Relaxed structures from a DFT study of SiH3N(C(CH3)(NCH(CH3)2))(CH(CH3)2) adsorbed on Co/Si-terminated CoSi(100)

They can include metastable forms and reference structures, such as a clean host or a free molecule. Learned potentials proposed many of the starting structures, and made any amorphous part.

A slab (C8Co64H20N2Si65), relaxed in rev-vdW-DF2 with the first 64 atoms held:
159
Lattice="12.4992 0 0 0 12.4992 0 0 0 27.5" pbc="T T F"
Co 0 2.219 6
Co 6.25 2.219 6
Co 3.125 5.344 6
Co 9.374 5.344 6
Co 0 8.469 6
Co 6.25 8.469 6
Co 3.125 11.594 6
Co 9.374 11.594 6
Si 0.983 0 6.055
Si 7.232 0 6.055
Si 4.107 3.125 6.055
Si 10.357 3.125 6.055
Si 0.983 6.25 6.055
Si 7.232 6.25 6.055
Si 4.107 9.374 6.055
Si 10.357 9.374 6.055
Si 4.687 0.58 6.874
Si 10.937 0.58 6.874
Co 2.468 1.562 6.929
Co 8.718 1.562 6.929
Si 1.562 3.704 6.874
Si 7.812 3.704 6.874
Co 5.593 4.687 6.929
Co 11.842 4.687 6.929
Si 4.687 6.829 6.874
Si 10.937 6.829 6.874
Co 2.468 7.812 6.929
Co 8.718 7.812 6.929
Si 1.562 9.954 6.874
Si 7.812 9.954 6.874
Co 5.593 10.937 6.929
Co 11.842 10.937 6.929
Co 4.687 2.468 8.21
Co 10.937 2.468 8.21
Co 1.562 5.593 8.21
Co 7.812 5.593 8.21
Co 4.687 8.718 8.21
Co 10.937 8.718 8.21
Co 1.562 11.842 8.21
Co 7.812 11.842 8.21
Si 0.58 1.562 8.264
Si 6.829 1.562 8.264
Si 3.704 4.687 8.264
Si 9.954 4.687 8.264
Si 0.58 7.812 8.264
Si 6.829 7.812 8.264
Si 3.704 10.937 8.264
Si 9.954 10.937 8.264
Co 5.344 0 9.138
Co 11.594 0 9.138
Si 3.125 0.983 9.084
Si 9.374 0.983 9.084
Co 2.219 3.125 9.138
Co 8.469 3.125 9.138
Si 0 4.107 9.084
Si 6.25 4.107 9.084
Co 5.344 6.25 9.138
Co 11.594 6.25 9.138
Si 3.125 7.232 9.084
Si 9.374 7.232 9.084
Co 2.219 9.374 9.138
Co 8.469 9.374 9.138
Si 0 10.357 9.084
Si 6.25 10.357 9.084
Co 0.01 2.215 10.424
Co 6.262 2.215 10.417
Co 3.133 5.334 10.429
Co 9.385 5.344 10.422
Co 0.014 8.469 10.427
Co 6.261 8.477 10.429
Co 3.143 11.595 10.421
Co 9.39 11.585 10.422
Si 4.104 3.12 10.485
Si 10.356 3.129 10.489
Si 0.983 6.246 10.491
Si 7.23 6.251 10.491
Si 4.111 9.377 10.504
Si 10.36 9.376 10.494
Si 0.994 12.495 10.491
Si 7.235 12.497 10.489
Si 4.699 0.57 11.304
Si 10.933 0.572 11.301
Co 2.487 1.537 11.342
Co 8.728 1.534 11.305
Si 1.576 3.689 11.325
Si 7.818 3.699 11.288
Co 5.602 4.66 11.301
Co 11.856 4.667 11.31
Si 4.689 6.818 11.302
Si 10.941 6.822 11.304
Co 2.486 7.783 11.31
Co 8.731 7.781 11.312
Si 1.581 9.95 11.299
Si 7.824 9.938 11.304
Co 11.872 10.921 11.312
Co 5.593 10.945 11.359
Co 4.699 2.45 12.588
Co 10.973 2.5 12.605
Co 1.597 5.616 12.611
Co 7.855 5.606 12.607
Co 4.736 8.728 12.626
Co 10.979 8.742 12.609
Co 7.864 11.845 12.597
Co 1.646 11.877 12.624
Si 0.583 1.56 12.745
Si 6.843 1.558 12.828
Si 3.707 4.638 12.815
Si 0.614 7.797 12.841
Si 9.982 4.676 12.861
Si 6.859 7.777 12.853
Si 3.75 10.912 12.867
Si 9.985 10.925 12.85
Co 8.449 3.075 13.39
Si 6.327 4.048 13.431
Co 5.322 6.177 13.407
Co 11.588 6.209 13.413
Co 2.214 9.323 13.402
Co 8.464 9.318 13.412
Si 0.103 10.309 13.439
Co 11.593 12.458 13.409
Si 9.467 0.957 13.47
Co 2.177 3.045 13.511
Si 0.082 4.085 13.47
Si 3.216 7.183 13.472
Si 9.472 7.194 13.477
Si 6.354 10.285 13.49
Si 3.205 0.927 13.578
Co 5.399 12.43 13.562
H 6.336 0.514 14.594
N 2.707 1.808 15.235
H 12.493 0.524 15.286
H 1.364 11.889 15.533
Si 4.836 12.281 15.684
H 4.591 4.376 15.77
C 3.816 2.376 15.933
H 2.834 4.265 15.894
C 0.809 0.22 15.98
H 0.244 2.973 16.009
H 6.873 3.373 15.977
H 3.521 11.693 16.112
C 1.702 1.396 16.334
N 4.757 1.556 16.341
C 3.77 3.833 16.269
H 5.797 11.725 16.695
C 0.849 2.561 16.831
H 0.325 12.368 16.905
C 6.63 3.221 17.04
H 6.618 1.108 17.083
H 2.342 1.048 17.167
C 5.884 1.909 17.266
H 1.434 3.376 17.274
H 3.863 4.004 17.353
H 6.101 4.105 17.416
H 0.161 2.187 17.604
H 7.586 3.153 17.581
C 5.381 1.751 18.703
H 4.945 0.754 18.86
H 4.618 2.507 18.942
H 6.218 1.877 19.404

A slab (C8Co64H20N2Si65), relaxed in rev-vdW-DF2 with the first 64 atoms held:
159
Lattice="12.4992 0 0 0 12.4992 0 0 0 27.5" pbc="T T F"
Co 0 2.219 6
Co 6.25 2.219 6
Co 3.125 5.344 6
Co 9.374 5.344 6
Co 0 8.469 6
Co 6.25 8.469 6
Co 3.125 11.594 6
Co 9.374 11.594 6
Si 0.983 0 6.055
Si 7.232 0 6.055
Si 4.107 3.125 6.055
Si 10.357 3.125 6.055
Si 0.983 6.25 6.055
Si 7.232 6.25 6.055
Si 4.107 9.374 6.055
Si 10.357 9.374 6.055
Si 4.687 0.58 6.874
Si 10.937 0.58 6.874
Co 2.468 1.562 6.929
Co 8.718 1.562 6.929
Si 1.562 3.704 6.874
Si 7.812 3.704 6.874
Co 5.593 4.687 6.929
Co 11.842 4.687 6.929
Si 4.687 6.829 6.874
Si 10.937 6.829 6.874
Co 2.468 7.812 6.929
Co 8.718 7.812 6.929
Si 1.562 9.954 6.874
Si 7.812 9.954 6.874
Co 5.593 10.937 6.929
Co 11.842 10.937 6.929
Co 4.687 2.468 8.21
Co 10.937 2.468 8.21
Co 1.562 5.593 8.21
Co 7.812 5.593 8.21
Co 4.687 8.718 8.21
Co 10.937 8.718 8.21
Co 1.562 11.842 8.21
Co 7.812 11.842 8.21
Si 0.58 1.562 8.264
Si 6.829 1.562 8.264
Si 3.704 4.687 8.264
Si 9.954 4.687 8.264
Si 0.58 7.812 8.264
Si 6.829 7.812 8.264
Si 3.704 10.937 8.264
Si 9.954 10.937 8.264
Co 5.344 0 9.138
Co 11.594 0 9.138
Si 3.125 0.983 9.084
Si 9.374 0.983 9.084
Co 2.219 3.125 9.138
Co 8.469 3.125 9.138
Si 0 4.107 9.084
Si 6.25 4.107 9.084
Co 5.344 6.25 9.138
Co 11.594 6.25 9.138
Si 3.125 7.232 9.084
Si 9.374 7.232 9.084
Co 2.219 9.374 9.138
Co 8.469 9.374 9.138
Si 0 10.357 9.084
Si 6.25 10.357 9.084
Co 0.014 2.23 10.425
Co 6.268 2.212 10.422
Co 3.135 5.338 10.422
Co 9.39 5.339 10.425
Co 0.012 8.46 10.428
Co 6.257 8.464 10.422
Co 3.135 11.601 10.43
Co 9.389 11.596 10.426
Si 0.983 0.005 10.502
Si 7.235 0.002 10.493
Si 4.11 3.124 10.488
Si 10.366 3.129 10.498
Si 0.982 6.243 10.49
Si 7.233 6.246 10.488
Si 4.104 9.37 10.493
Si 10.358 9.377 10.481
Si 4.703 0.563 11.298
Si 10.951 0.579 11.301
Co 8.746 1.545 11.313
Si 1.571 3.691 11.312
Si 7.818 3.696 11.302
Co 5.616 4.662 11.3
Si 4.692 6.82 11.297
Si 10.953 6.819 11.322
Co 2.483 7.778 11.313
Co 8.723 7.791 11.295
Si 1.564 9.942 11.303
Si 7.813 9.947 11.298
Co 5.606 10.902 11.309
Co 11.855 10.914 11.305
Co 2.467 1.562 11.355
Co 11.849 4.687 11.351
Co 4.746 2.476 12.59
Co 11.009 2.499 12.627
Co 1.582 5.564 12.605
Co 7.862 5.618 12.613
Co 4.723 8.726 12.613
Co 10.968 8.743 12.592
Co 1.605 11.852 12.623
Co 7.854 11.862 12.607
Si 6.861 1.545 12.847
Si 3.729 4.686 12.795
Si 9.981 4.673 12.826
Si 0.591 7.765 12.798
Si 3.731 10.892 12.847
Si 0.63 1.556 12.889
Si 6.85 7.797 12.851
Si 9.987 10.924 12.85
Co 8.463 3.079 13.412
Co 5.325 6.193 13.404
Si 9.436 7.21 13.425
Co 2.187 9.303 13.413
Co 8.461 9.33 13.403
Co 5.34 12.437 13.402
Co 11.588 12.456 13.403
Si 3.237 0.889 13.467
Si 9.468 0.939 13.454
Si 6.344 4.074 13.468
Si 3.204 7.173 13.474
Si 0.08 10.318 13.462
Si 6.346 10.31 13.474
Co 2.313 3.035 13.551
Si 0.052 4.072 13.583
Co 11.592 6.174 13.553
H 3.292 3.038 14.711
H 11.3 2.29 15.129
H 11.449 8.237 15.216
N 11.81 6.243 15.509
Si 1.819 3.641 15.602
N 12.421 3.973 15.624
H 9.734 4.149 15.718
H 2.289 5.005 16.008
C 11.458 2.853 16.065
C 11.605 7.605 16.104
H 1.242 7.99 16.201
C 12.165 5.243 16.252
H 9.464 7.288 16.319
H 9.373 2.592 16.489
C 10.098 3.42 16.46
H 0.366 1.299 16.684
H 2.026 2.781 16.809
C 0.339 8.18 16.802
C 10.304 7.7 16.901
H 0.216 9.272 16.871
C 11.994 1.843 17.074
H 10.084 8.762 17.092
H 11.196 1.102 17.244
H 10.098 3.898 17.452
C 12.427 5.274 17.733
H 0.502 7.798 17.818
H 0.991 5.498 17.914
H 10.333 7.183 17.87
H 12.262 2.274 18.049
H 12.226 4.293 18.176
H 11.826 6.023 18.253

A slab (C8Co64H20N2Si65), relaxed in rev-vdW-DF2 with the first 64 atoms held:
159
Lattice="12.4992 0 0 0 12.4992 0 0 0 27.5" pbc="T T F"
Co 0 2.219 6
Co 6.25 2.219 6
Co 3.125 5.344 6
Co 9.374 5.344 6
Co 0 8.469 6
Co 6.25 8.469 6
Co 3.125 11.594 6
Co 9.374 11.594 6
Si 0.983 0 6.055
Si 7.232 0 6.055
Si 4.107 3.125 6.055
Si 10.357 3.125 6.055
Si 0.983 6.25 6.055
Si 7.232 6.25 6.055
Si 4.107 9.374 6.055
Si 10.357 9.374 6.055
Si 4.687 0.58 6.874
Si 10.937 0.58 6.874
Co 2.468 1.562 6.929
Co 8.718 1.562 6.929
Si 1.562 3.704 6.874
Si 7.812 3.704 6.874
Co 5.593 4.687 6.929
Co 11.842 4.687 6.929
Si 4.687 6.829 6.874
Si 10.937 6.829 6.874
Co 2.468 7.812 6.929
Co 8.718 7.812 6.929
Si 1.562 9.954 6.874
Si 7.812 9.954 6.874
Co 5.593 10.937 6.929
Co 11.842 10.937 6.929
Co 4.687 2.468 8.21
Co 10.937 2.468 8.21
Co 1.562 5.593 8.21
Co 7.812 5.593 8.21
Co 4.687 8.718 8.21
Co 10.937 8.718 8.21
Co 1.562 11.842 8.21
Co 7.812 11.842 8.21
Si 0.58 1.562 8.264
Si 6.829 1.562 8.264
Si 3.704 4.687 8.264
Si 9.954 4.687 8.264
Si 0.58 7.812 8.264
Si 6.829 7.812 8.264
Si 3.704 10.937 8.264
Si 9.954 10.937 8.264
Co 5.344 0 9.138
Co 11.594 0 9.138
Si 3.125 0.983 9.084
Si 9.374 0.983 9.084
Co 2.219 3.125 9.138
Co 8.469 3.125 9.138
Si 0 4.107 9.084
Si 6.25 4.107 9.084
Co 5.344 6.25 9.138
Co 11.594 6.25 9.138
Si 3.125 7.232 9.084
Si 9.374 7.232 9.084
Co 2.219 9.374 9.138
Co 8.469 9.374 9.138
Si 0 10.357 9.084
Si 6.25 10.357 9.084
Co 0.014 2.229 10.425
Co 6.268 2.212 10.422
Co 3.136 5.338 10.422
Co 9.39 5.339 10.426
Co 0.012 8.46 10.428
Co 6.257 8.464 10.422
Co 3.135 11.601 10.43
Co 9.389 11.596 10.426
Si 0.983 0.005 10.502
Si 7.235 0.002 10.493
Si 4.11 3.124 10.488
Si 10.366 3.129 10.498
Si 0.982 6.243 10.49
Si 7.233 6.246 10.488
Si 4.104 9.37 10.493
Si 10.358 9.377 10.481
Si 4.703 0.563 11.298
Si 10.951 0.579 11.301
Co 8.746 1.545 11.312
Si 1.571 3.69 11.312
Si 7.818 3.696 11.302
Co 5.616 4.662 11.3
Si 4.692 6.82 11.297
Si 10.953 6.818 11.323
Co 2.483 7.778 11.313
Co 8.724 7.791 11.295
Si 1.564 9.941 11.303
Si 7.813 9.946 11.298
Co 5.606 10.902 11.309
Co 11.855 10.914 11.305
Co 2.467 1.562 11.355
Co 11.849 4.686 11.351
Co 4.746 2.475 12.59
Co 11.009 2.498 12.626
Co 1.582 5.564 12.606
Co 7.862 5.618 12.613
Co 4.724 8.726 12.613
Co 10.968 8.743 12.593
Co 1.605 11.852 12.623
Co 7.854 11.862 12.607
Si 6.861 1.545 12.847
Si 3.729 4.686 12.795
Si 9.981 4.673 12.826
Si 0.591 7.764 12.798
Si 3.731 10.891 12.847
Si 0.63 1.556 12.888
Si 6.85 7.796 12.851
Si 9.987 10.924 12.851
Co 8.463 3.078 13.412
Co 5.325 6.193 13.404
Si 9.437 7.209 13.426
Co 2.187 9.303 13.413
Co 8.461 9.329 13.403
Co 5.34 12.437 13.402
Co 11.588 12.456 13.403
Si 3.237 0.888 13.467
Si 9.468 0.939 13.453
Si 6.344 4.074 13.467
Si 3.204 7.172 13.474
Si 0.08 10.318 13.462
Si 6.346 10.31 13.474
Co 2.313 3.035 13.551
Si 0.052 4.069 13.583
Co 11.593 6.172 13.554
H 3.292 3.039 14.71
H 11.316 2.274 15.132
H 11.459 8.233 15.219
N 11.812 6.238 15.511
Si 1.819 3.639 15.603
N 12.421 3.967 15.627
H 9.734 4.128 15.7
H 2.287 5.004 16.009
C 11.463 2.843 16.066
C 11.616 7.601 16.106
H 1.255 7.983 16.181
C 12.162 5.236 16.255
H 9.475 7.298 16.333
C 10.096 3.404 16.448
H 9.376 2.572 16.475
H 0.372 1.298 16.703
H 2.029 2.779 16.809
C 0.359 8.169 16.795
C 10.32 7.707 16.91
H 0.239 9.261 16.875
C 11.997 1.841 17.085
H 10.107 8.77 17.098
H 11.202 1.1 17.257
H 10.084 3.885 17.437
C 12.418 5.263 17.737
H 0.535 7.778 17.805
H 0.991 5.439 17.921
H 10.351 7.193 17.881
H 12.261 2.281 18.058
H 12.172 4.295 18.184
H 11.85 6.041 18.251

A slab (C8Co64H20N2Si65), relaxed in rev-vdW-DF2 with the first 64 atoms held:
159
Lattice="12.4992 0 0 0 12.4992 0 0 0 27.5" pbc="T T F"
Co 0 2.219 6
Co 6.25 2.219 6
Co 3.125 5.344 6
Co 9.374 5.344 6
Co 0 8.469 6
Co 6.25 8.469 6
Co 3.125 11.594 6
Co 9.374 11.594 6
Si 0.983 0 6.055
Si 7.232 0 6.055
Si 4.107 3.125 6.055
Si 10.357 3.125 6.055
Si 0.983 6.25 6.055
Si 7.232 6.25 6.055
Si 4.107 9.374 6.055
Si 10.357 9.374 6.055
Si 4.687 0.58 6.874
Si 10.937 0.58 6.874
Co 2.468 1.562 6.929
Co 8.718 1.562 6.929
Si 1.562 3.704 6.874
Si 7.812 3.704 6.874
Co 5.593 4.687 6.929
Co 11.842 4.687 6.929
Si 4.687 6.829 6.874
Si 10.937 6.829 6.874
Co 2.468 7.812 6.929
Co 8.718 7.812 6.929
Si 1.562 9.954 6.874
Si 7.812 9.954 6.874
Co 5.593 10.937 6.929
Co 11.842 10.937 6.929
Co 4.687 2.468 8.21
Co 10.937 2.468 8.21
Co 1.562 5.593 8.21
Co 7.812 5.593 8.21
Co 4.687 8.718 8.21
Co 10.937 8.718 8.21
Co 1.562 11.842 8.21
Co 7.812 11.842 8.21
Si 0.58 1.562 8.264
Si 6.829 1.562 8.264
Si 3.704 4.687 8.264
Si 9.954 4.687 8.264
Si 0.58 7.812 8.264
Si 6.829 7.812 8.264
Si 3.704 10.937 8.264
Si 9.954 10.937 8.264
Co 5.344 0 9.138
Co 11.594 0 9.138
Si 3.125 0.983 9.084
Si 9.374 0.983 9.084
Co 2.219 3.125 9.138
Co 8.469 3.125 9.138
Si 0 4.107 9.084
Si 6.25 4.107 9.084
Co 5.344 6.25 9.138
Co 11.594 6.25 9.138
Si 3.125 7.232 9.084
Si 9.374 7.232 9.084
Co 2.219 9.374 9.138
Co 8.469 9.374 9.138
Si 0 10.357 9.084
Si 6.25 10.357 9.084
Co 0.012 2.218 10.424
Co 6.263 2.226 10.428
Co 9.394 5.34 10.421
Co 3.138 5.357 10.426
Co 0.017 8.468 10.432
Co 6.259 8.466 10.421
Co 3.138 11.578 10.43
Co 9.383 11.588 10.423
Si 4.113 3.129 10.493
Si 10.359 3.125 10.489
Si 0.988 6.261 10.499
Si 7.237 6.253 10.486
Si 4.104 9.367 10.498
Si 10.359 9.371 10.494
Si 0.984 12.496 10.481
Si 7.229 12.493 10.494
Si 4.693 0.566 11.295
Si 10.939 0.569 11.297
Co 2.482 1.539 11.29
Co 8.732 1.526 11.31
Si 1.571 3.704 11.291
Si 7.829 3.686 11.3
Co 11.866 4.673 11.301
Si 4.699 6.824 11.305
Si 10.944 6.824 11.305
Co 8.74 7.787 11.303
Si 1.581 9.939 11.34
Si 7.817 9.943 11.299
Co 5.604 10.899 11.318
Co 11.853 10.913 11.3
Co 5.6 4.692 11.351
Co 2.463 7.819 11.367
Co 4.745 2.491 12.613
Co 10.977 2.486 12.602
Co 1.622 5.622 12.624
Co 7.876 5.598 12.584
Co 4.697 8.685 12.614
Co 10.991 8.743 12.622
Co 1.6 11.864 12.594
Co 7.848 11.851 12.614
Si 6.859 1.526 12.85
Si 0.615 1.551 12.848
Si 3.741 4.674 12.822
Si 9.986 4.67 12.837
Si 6.864 7.796 12.835
Si 3.706 10.871 12.825
Si 0.607 7.792 12.865
Si 9.979 10.923 12.861
Si 3.22 0.958 13.416
Co 2.211 3.081 13.389
Co 8.472 3.059 13.406
Si 0.081 4.063 13.428
Co 11.583 6.198 13.417
Co 8.454 9.319 13.404
Si 0.073 10.34 13.436
Co 5.317 12.43 13.399
Co 11.591 12.456 13.4
Si 9.473 0.934 13.473
Si 6.377 4.043 13.479
Co 5.421 6.166 13.522
Si 9.465 7.199 13.473
Si 6.33 10.289 13.471
Si 3.181 7.141 13.571
Co 2.193 9.283 13.64
H 5.971 6.911 14.706
H 1.88 4.603 15.397
H 2.217 12.162 15.425
Si 4.718 5.79 15.582
N 2.587 9.257 15.607
N 3.243 6.98 15.678
H 4.099 4.464 15.871
H 1.15 7.071 15.895
H 0.218 10.805 15.951
H 3.846 11.719 15.988
C 3.44 8.369 16.057
C 2.78 11.729 16.264
C 1.689 5.04 16.385
C 1.957 6.538 16.429
H 5.512 8.42 16.412
H 0.622 4.884 16.608
C 2.256 10.344 16.594
H 5.526 6.05 16.821
C 0.741 10.359 16.811
C 4.589 8.682 16.962
H 0.338 9.349 16.973
H 2.284 4.498 17.133
H 2.649 12.386 17.138
H 4.652 9.749 17.197
H 2.7 10.036 17.555
H 0.511 10.973 17.696
C 1.976 6.963 17.901
H 4.596 8.085 17.886
H 2.021 8.047 18.056
H 2.82 6.493 18.429
H 1.05 6.602 18.373
